Relaxed point defects in PAsB2 (Pna21)

Each is one defect in a periodic cell, named by the atoms that it adds and removes. Nearby atoms may have rearranged, and its site needn't be the most stable one. Unless it was free, the lattice is the bulk crystal's, which may come from another functional.

One interstitial H atom (As16B32HP16, charge +1), loosely relaxed in r2SCAN+rVV10:
65
Lattice="-5.6627 -6.5432 5.4258 5.6627 -6.5432 5.4258 -5.6627 6.5432 5.4258" pbc="T T T"
B 0.538 -2.387 2.071
P -0.436 -0.812 2.702
B -3.181 -2.498 4.656
B -0.41 -0.748 4.678
B -3.344 -5.655 4.784
B 2.317 -5.663 4.784
B -0.507 -4.132 4.786
B -3.342 0.887 4.785
As -5.158 -2.472 5.1
P -5.191 -5.731 5.417
P 0.469 -5.697 5.423
P -2.355 -4.09 5.419
P 3.278 -4.08 5.415
As 0.5 -2.44 5.422
As -2.322 -0.794 5.425
P -5.192 0.823 5.411
P -2.367 2.465 5.414
As -5.158 4.091 5.422
H -5.259 -1.856 6.56
B -5.222 -5.778 7.391
B 0.44 -5.755 7.388
B -2.392 -4.025 7.395
B 3.26 -4.017 7.39
B -5.226 0.758 7.396
B -2.408 2.526 7.387
B 0.541 -8.923 7.495
B -2.307 -7.405 7.496
B 3.378 -7.398 7.494
B 0.54 -2.384 7.498
B -2.289 -0.857 7.501
B -5.123 -2.38 7.742
P -3.275 -8.983 8.127
P 2.412 -8.979 8.1
P -0.452 -7.331 8.081
As -3.306 -5.715 8.14
As 2.359 -5.715 8.135
As -6.151 -4.098 8.137
As -0.469 -4.07 8.14
P -0.435 -0.812 8.129
As -3.305 0.827 8.135
As -6.132 2.464 8.136
P -3.233 -2.44 8.156
P -6.124 -0.776 8.206
B -0.435 -7.256 10.037
B -3.245 -9.042 10.101
B -8.903 -2.499 10.104
B -3.226 -2.502 10.129
B -0.407 -0.76 10.102
B -0.549 -10.74 10.2
B -3.34 -5.657 10.215
B -6.173 -4.136 10.221
B -0.507 -4.14 10.215
B -6.083 -0.733 10.158
As -2.329 -7.355 10.848
P -5.191 -5.713 10.841
P -2.355 -4.089 10.846
As -2.323 -0.8 10.849
As -5.157 -2.443 10.854
As -8.005 -0.803 10.855
B -5.219 -5.782 12.814
B -2.386 -4.031 12.817
B -2.288 -7.413 12.934
As -6.143 -4.088 13.534
P -3.274 -8.983 13.556
As -3.303 -5.718 13.561

One interstitial H atom (As16B32HP16, atomic moments summing to 0.6 μB), loosely relaxed in r2SCAN+rVV10:
65
Lattice="-5.6627 -6.5432 5.4258 5.6627 -6.5432 5.4258 -5.6627 6.5432 5.4258" pbc="T T T"
B 0.505 -2.406 2.094
P -0.446 -0.816 2.73
B -3.246 -2.512 4.701
B -0.414 -0.761 4.704
B -3.355 -5.669 4.822
B 2.33 -5.672 4.801
B -0.517 -4.141 4.785
B -3.339 0.874 4.818
P -5.209 -5.724 5.442
P 0.475 -5.72 5.372
P -2.369 -4.09 5.447
P 3.29 -4.093 5.435
As -5.171 -2.458 5.444
As 0.492 -2.456 5.447
As -2.334 -0.822 5.447
P -5.207 0.819 5.429
P -2.373 2.454 5.44
As -5.171 4.086 5.446
H -1.149 -5.742 6.722
B -0.018 -5.775 7.229
B -5.238 -5.781 7.417
B -2.432 -3.995 7.43
B 3.248 -4.028 7.407
B -5.239 0.762 7.407
B -2.414 2.507 7.413
B 0.533 -8.947 7.521
B -2.34 -7.473 7.541
B 3.356 -7.422 7.519
B -5.157 -2.388 7.516
B 0.537 -2.38 7.522
B -2.308 -0.88 7.522
P -6.125 -0.816 8.136
As -6.164 2.453 8.145
P -3.316 -9.022 8.159
P 2.384 -9 8.152
P -0.479 -7.409 8.16
As -3.31 -5.73 8.166
As 2.412 -5.722 8.191
As -6.148 -4.093 8.165
As -0.505 -4.031 8.174
P -3.313 -2.438 8.156
P -0.453 -0.816 8.152
As -3.311 0.811 8.151
B -3.254 -9.06 10.13
B -0.417 -7.308 10.126
B -8.911 -2.515 10.124
B -3.255 -2.508 10.128
B -6.081 -0.764 10.101
B -0.417 -0.764 10.128
B -0.522 -10.69 10.237
B -3.357 -5.669 10.239
B -6.183 -4.148 10.24
B -0.521 -4.143 10.24
As -2.343 -7.36 10.869
P -5.21 -5.724 10.868
P -2.38 -4.091 10.861
As -5.173 -2.453 10.871
As -8.003 -0.825 10.879
As -2.335 -0.818 10.87
B -5.251 -5.78 12.843
B -2.417 -4.038 12.835
B -2.31 -7.411 12.944
P -3.276 -8.99 13.577
As -3.326 -5.727 13.592
As -6.153 -4.088 13.585

One interstitial H atom (As40B80HP40, charge -1), loosely relaxed in r2SCAN+rVV10:
161
Lattice="0 13.0864 0 5.6627 6.5432 -10.8516 -11.3254 6.5432 -5.4258" pbc="T T T"
B -5.244 13.845 -14.296
B -2.447 15.639 -14.282
B -5.243 20.388 -14.302
B -2.414 22.135 -14.3
B -2.362 12.15 -14.177
B -5.16 17.247 -14.191
B -2.313 18.752 -14.191
B -5.164 23.762 -14.191
P -3.326 10.606 -13.561
P -0.503 12.233 -13.573
P -6.124 12.264 -13.568
As -3.322 13.897 -13.557
As -6.153 15.546 -13.561
As -0.518 15.591 -13.554
P -3.318 17.2 -13.562
P -6.13 18.814 -13.565
P -0.453 18.812 -13.57
As -3.316 20.441 -13.56
As -6.159 22.081 -13.558
As -0.482 22.094 -13.563
B -3.262 10.57 -11.584
B 2.409 10.581 -11.587
B -6.087 12.326 -11.588
B -0.42 12.334 -11.598
B -3.26 17.121 -11.586
B 2.411 17.113 -11.585
B -6.088 18.869 -11.586
B -0.422 18.868 -11.588
B -0.523 8.942 -11.482
B -3.357 13.964 -11.48
B 2.346 13.965 -11.475
B -6.187 15.479 -11.482
B -0.517 15.481 -11.483
B -3.354 20.506 -11.48
B 2.307 20.508 -11.479
B -6.187 22.023 -11.479
P -2.378 8.994 -10.854
P 3.283 8.997 -10.855
As 0.482 10.636 -10.852
P -5.208 13.907 -10.854
P 0.472 13.91 -10.866
P -8.04 15.537 -10.854
P -2.375 15.538 -10.857
P -5.208 20.449 -10.854
P 0.451 20.452 -10.855
P -8.042 22.079 -10.855
As -5.181 10.629 -10.846
As -8.009 12.272 -10.845
As -2.344 12.274 -10.85
As 3.321 12.28 -10.843
P 3.293 15.533 -10.845
As -5.18 17.169 -10.847
As 0.486 17.169 -10.848
As -8.012 18.817 -10.847
As -2.346 18.816 -10.846
As 3.313 18.816 -10.847
B 0.419 7.303 -8.872
B -8.066 9.051 -8.879
B -2.407 9.052 -8.875
B 3.25 9.054 -8.874
B -5.238 13.846 -8.873
B 0.418 13.846 -8.883
B -8.068 15.596 -8.874
B -2.408 15.599 -8.875
B 3.251 15.597 -8.87
B -5.235 20.388 -8.875
B 3.348 5.666 -8.766
B -5.139 10.693 -8.772
B 0.522 10.693 -8.77
B -7.968 12.205 -8.765
B -2.309 12.205 -8.768
B 3.348 12.21 -8.764
B -5.14 17.233 -8.772
B 0.522 17.235 -8.767
B -7.972 18.748 -8.77
B -2.308 18.751 -8.768
As -6.148 9.009 -8.15
P -6.121 18.802 -8.155
As -3.309 7.354 -8.133
As 2.343 7.357 -8.133
As -0.485 9.005 -8.132
P -8.94 10.629 -8.141
P -3.285 10.634 -8.139
P 2.375 10.637 -8.141
P -6.114 12.267 -8.141
P -0.455 12.268 -8.143
As -8.976 13.898 -8.133
As -3.312 13.899 -8.134
As 2.338 13.9 -8.136
As -6.145 15.544 -8.135
As -0.484 15.544 -8.136
P -8.945 17.177 -8.143
P -3.286 17.179 -8.139
P 2.375 17.178 -8.14
P -0.456 18.807 -8.138
As -8.973 20.441 -8.128
B 2.407 4.032 -6.161
B -0.426 5.782 -6.156
B -8.916 10.568 -6.16
B -3.249 10.571 -6.157
B 2.406 10.575 -6.162
B -6.081 12.326 -6.16
B -0.421 12.327 -6.161
B -8.919 17.115 -6.166
B -3.25 17.121 -6.158
B -6.09 18.864 -6.191
B -3.344 7.416 -6.051
B 2.308 7.42 -6.052
B -6.185 8.949 -6.088
B -0.525 8.938 -6.05
B -9.012 13.961 -6.052
B -3.351 13.963 -6.052
B 2.307 13.963 -6.056
B -6.182 15.483 -6.054
B -0.521 15.48 -6.054
B -9.014 7.418 -6.044
P -5.21 7.368 -5.493
As 0.487 4.084 -5.417
As -2.344 5.732 -5.401
P -10.871 7.363 -5.426
P 0.454 7.364 -5.426
P -8.033 8.993 -5.414
P -2.377 8.987 -5.413
As -10.842 10.628 -5.419
As -5.175 10.626 -5.424
As 0.486 10.628 -5.418
As -8.007 12.268 -5.42
As -2.344 12.27 -5.418
P -10.87 13.906 -5.432
P -5.208 13.908 -5.429
P 0.456 13.907 -5.427
P -8.04 15.537 -5.43
P -2.375 15.539 -5.427
As -10.843 17.166 -5.421
As -5.177 17.178 -5.425
As -8.012 18.804 -5.412
H -6.913 7.358 -4.213
B -5.79 7.315 -3.681
B 0.428 7.302 -3.444
B -2.395 9.033 -3.429
B 0.427 13.846 -3.445
B -5.243 13.85 -3.448
B -2.406 15.6 -3.444
B 0.541 4.145 -3.337
B -5.134 4.156 -3.345
B -2.284 5.675 -3.319
B -5.133 10.699 -3.343
B 0.535 10.691 -3.34
B -2.307 12.202 -3.336
As -0.478 2.461 -2.706
P -3.276 4.105 -2.717
P -0.441 5.713 -2.714
As -3.316 7.342 -2.688
As -0.481 9.006 -2.709
P -3.278 10.622 -2.715
P -0.449 12.264 -2.715
As -3.315 13.899 -2.708
B -0.419 5.779 -0.737
B -0.423 12.325 -0.733
B -0.524 2.394 -0.626
B -0.52 8.939 -0.63
